Relaxed crystal structures

Li3Ba2MgSb4 (P-4m2), relaxed in r2SCAN:
{"group": "P-4m2", "cell": {"a": 4.791, "c": 11.798}, "sites": [["Li", "1a", 0, 0, 0], ["Li", "2g", 0, 0.5, 0.3709], ["Ba", "2g", 0, 0.5, 0.7417], ["Mg", "1b", 0.5, 0.5, 0], ["Sb", "1c", 0.5, 0.5, 0.5], ["Sb", "1d", 0, 0, 0.5], ["Sb", "2g", 0, 0.5, 0.1377]]}

Ca2Pd6Sb (R-3m), relaxed in r2SCAN:
{"group": "R-3m", "cell": {"a": 5.515, "c": 39.171}, "sites": [["Ca", "6c", 0, 0, 0.0489], ["Ca", "6c", 0, 0, 0.1481], ["Pd", "3b", 0, 0, 0.5], ["Sb", "6c", 0, 0, 0.2775], ["Pd", "6c", 0, 0, 0.3897], ["Pd", "9e", 0.5, 0, 0], ["Pd", "18h", 0.5002, 0.4998, 0.112]]}
